Relaxed point defects in KSr7Ta4Ir4O24 (P-4)

Each is one defect in a periodic cell, named by the atoms that it adds and removes. Nearby atoms may have rearranged, and its site needn't be the most stable one. Unless it was free, the lattice is the bulk crystal's, which may come from another functional.

One O vacancy (Ir8K2O47Sr14Ta8, net moment 1.1 μB), relaxed in r2SCAN:
79
Lattice="-7.9435 -7.9435 0 0 7.9435 7.9837 -15.8869 15.8869 15.9675" pbc="T T T"
Ir -5.991 -2.344 1.998
O -2.272 -0.052 2.101
O -9.964 -2.078 3.969
Sr -4.021 -0.012 4.003
Sr -4.009 3.948 4.007
Sr -0.087 3.957 4.006
O -6.161 -0.051 5.796
O -9.76 0.019 5.831
O -11.965 -1.763 6.034
Ta -9.934 1.955 6.002
Ir -5.978 1.99 5.988
O -7.994 2.24 6.045
O -5.728 3.986 6.014
Ta -5.993 5.944 6
Ir -2.009 5.949 5.992
O -2.23 3.933 6.05
Sr -8.014 3.971 7.949
K -7.974 0.006 7.955
O -13.803 1.921 8.011
O -10.076 1.907 7.955
Sr -11.944 3.944 8.05
O -5.973 5.831 7.99
O -2.059 5.985 8.018
K -7.939 7.914 7.991
Sr -4.039 7.927 8.053
O -14.124 3.983 9.887
O -9.8 3.98 9.892
O -11.91 5.763 9.972
Ta -9.949 5.944 9.967
O -7.961 5.939 10.042
O -7.938 9.757 9.967
Ta -5.99 9.903 9.971
Ir -2.009 9.927 9.979
O -11.955 2.236 10.06
O -10.136 7.9 10.092
O -5.701 8.042 10.121
Sr -15.888 3.96 11.929
Sr -7.931 7.928 11.891
O -13.895 5.871 12.008
Sr -11.891 7.884 12.043
O -9.868 10.043 12.003
O -6.052 10.044 11.96
Sr -11.906 11.886 12.081
O -17.717 7.96 13.838
O -19.908 6.175 13.941
O -14.102 7.895 13.861
O -11.909 9.698 13.868
Ta -17.88 9.901 13.986
Ir -13.918 9.93 13.973
O -15.938 10.166 14.033
O -7.938 13.642 13.95
Ir -9.956 13.886 13.97
O -13.686 11.93 14.135
O -10.187 11.876 14.089
O -18.014 9.864 15.94
Sr -19.836 11.892 15.946
O -13.885 13.994 15.928
Sr -11.901 15.856 15.944
O -21.759 9.999 16.028
Sr -15.879 11.91 15.959
O -9.968 13.946 15.998
O -23.786 9.91 17.937
O -17.614 11.927 17.872
Ir -17.891 9.937 17.967
O -19.919 10.222 18.045
O -19.878 13.538 17.959
Ta -17.891 13.883 17.955
Ir -13.927 13.917 17.963
O -15.954 14.097 18.045
Ta -13.902 17.831 17.97
O -13.683 15.963 18.076
O -17.942 13.788 19.936
O -13.993 18.057 19.919
O -21.86 13.633 19.965
Sr -15.937 15.879 19.956
O -17.814 17.953 19.985
O -19.855 17.645 21.876
O -15.881 21.585 21.919
Ta -13.937 21.836 21.967
